Relaxed structures: Ta7Ir

In Ta7Ir, every Ta atom was replaced by Ti, Mo or W. Each began in the structure of Ta7Ir, and the atoms and the lattice relaxed within its symmetry.

Ta7Ir (Pm-3), relaxed in LDA (GPAW):
{"group": "Pm-3", "cell": {"a": 5.134}, "sites": [["Ir", "1b", 0.5, 0.5, 0.5], ["Ta", "1a", 0, 0, 0], ["Ta", "6f", 0, 0.5, 0.2527]]}

Ta7Ir (Pm-3), relaxed in LAK (VASP):
{"group": "Pm-3", "cell": {"a": 5.275}, "sites": [["Ir", "1b", 0.5, 0.5, 0.5], ["Ta", "1a", 0, 0, 0], ["Ta", "6f", 0, 0.5, 0.2521]]}

Ti7Ir (Pm-3), relaxed in PBEsol (our DFT code):
{"group": "Pm-3", "cell": {"a": 5.021}, "sites": [["Ir", "1b", 0.5, 0.5, 0.5], ["Ti", "1a", 0, 0, 0], ["Ti", "6f", 0, 0.5, 0.2539]]}

Ti7Ir (Pm-3), relaxed in LDA (GPAW):
{"group": "Pm-3", "cell": {"a": 4.962}, "sites": [["Ir", "1b", 0.5, 0.5, 0.5], ["Ti", "1a", 0, 0, 0], ["Ti", "6f", 0, 0.5, 0.254]]}

Ti7Ir (Pm-3), relaxed in OFR2 (VASP):
{"group": "Pm-3", "cell": {"a": 5.046}, "sites": [["Ir", "1b", 0.5, 0.5, 0.5], ["Ti", "1a", 0, 0, 0], ["Ti", "6f", 0, 0.5, 0.2534]]}

Ti7Ir (Pm-3), relaxed in LAK (VASP):
{"group": "Pm-3", "cell": {"a": 5.144}, "sites": [["Ir", "1b", 0.5, 0.5, 0.5], ["Ti", "1a", 0, 0, 0], ["Ti", "6f", 0, 0.5, 0.253]]}

Mo7Ir (Pm-3), relaxed in PBEsol (our DFT code):
{"group": "Pm-3", "cell": {"a": 4.965}, "sites": [["Ir", "1b", 0.5, 0.5, 0.5], ["Mo", "1a", 0, 0, 0], ["Mo", "6f", 0, 0.5, 0.25]]}

Mo7Ir (Pm-3), relaxed in LDA (GPAW):
{"group": "Pm-3", "cell": {"a": 4.929}, "sites": [["Ir", "1b", 0.5, 0.5, 0.5], ["Mo", "1a", 0, 0, 0], ["Mo", "6f", 0, 0.5, 0.2499]]}

Mo7Ir (Pm-3), relaxed in OFR2 (VASP):
{"group": "Pm-3", "cell": {"a": 4.976}, "sites": [["Ir", "1b", 0.5, 0.5, 0.5], ["Mo", "1a", 0, 0, 0], ["Mo", "6f", 0, 0.5, 0.2503]]}

Mo7Ir (Pm-3), relaxed in LAK (VASP):
{"group": "Pm-3", "cell": {"a": 5.056}, "sites": [["Ir", "1b", 0.5, 0.5, 0.5], ["Mo", "1a", 0, 0, 0], ["Mo", "6f", 0, 0.5, 0.2516]]}

W7Ir (Pm-3), relaxed in PBEsol (our DFT code):
{"group": "Pm-3", "cell": {"a": 4.998}, "sites": [["Ir", "1b", 0.5, 0.5, 0.5], ["W", "1a", 0, 0, 0], ["W", "6f", 0, 0.5, 0.2501]]}

W7Ir (Pm-3), relaxed in LDA (GPAW):
{"group": "Pm-3", "cell": {"a": 4.963}, "sites": [["Ir", "1b", 0.5, 0.5, 0.5], ["W", "1a", 0, 0, 0], ["W", "6f", 0, 0.5, 0.2501]]}

W7Ir (Pm-3), relaxed in OFR2 (VASP):
{"group": "Pm-3", "cell": {"a": 5.005}, "sites": [["Ir", "1b", 0.5, 0.5, 0.5], ["W", "1a", 0, 0, 0], ["W", "6f", 0, 0.5, 0.2501]]}

W7Ir (Pm-3), relaxed in LAK (VASP):
{"group": "Pm-3", "cell": {"a": 5.071}, "sites": [["Ir", "1b", 0.5, 0.5, 0.5], ["W", "1a", 0, 0, 0], ["W", "6f", 0, 0.5, 0.2505]]}

Mo7Ir (Pm-3), held on the lattice of Ta7Ir, relaxed in r2SCAN (our DFT code):
{"group": "Pm-3", "cell": {"a": 5.206}, "sites": [["Ir", "1b", 0.5, 0.5, 0.5], ["Mo", "1a", 0, 0, 0], ["Mo", "6f", 0, 0.5, 0.2516]]}

Mo7Ir (Pm-3), held on the lattice of Ta7Ir, relaxed in PBEsol (our DFT code):
{"group": "Pm-3", "cell": {"a": 5.175}, "sites": [["Ir", "1b", 0.5, 0.5, 0.5], ["Mo", "1a", 0, 0, 0], ["Mo", "6f", 0, 0.5, 0.2507]]}

Mo7Ir (Pm-3), held on the lattice of Ta7Ir, relaxed in LDA (GPAW):
{"group": "Pm-3", "cell": {"a": 5.134}, "sites": [["Ir", "1b", 0.5, 0.5, 0.5], ["Mo", "1a", 0, 0, 0], ["Mo", "6f", 0, 0.5, 0.2506]]}

Mo7Ir (Pm-3), held on the lattice of Ta7Ir, relaxed in OFR2 (VASP):
{"group": "Pm-3", "cell": {"a": 5.185}, "sites": [["Ir", "1b", 0.5, 0.5, 0.5], ["Mo", "1a", 0, 0, 0], ["Mo", "6f", 0, 0.5, 0.2512]]}

Mo7Ir (Pm-3), held on the lattice of Ta7Ir, relaxed in LAK (VASP):
{"group": "Pm-3", "cell": {"a": 5.275}, "sites": [["Ir", "1b", 0.5, 0.5, 0.5], ["Mo", "1a", 0, 0, 0], ["Mo", "6f", 0, 0.5, 0.2553]]}
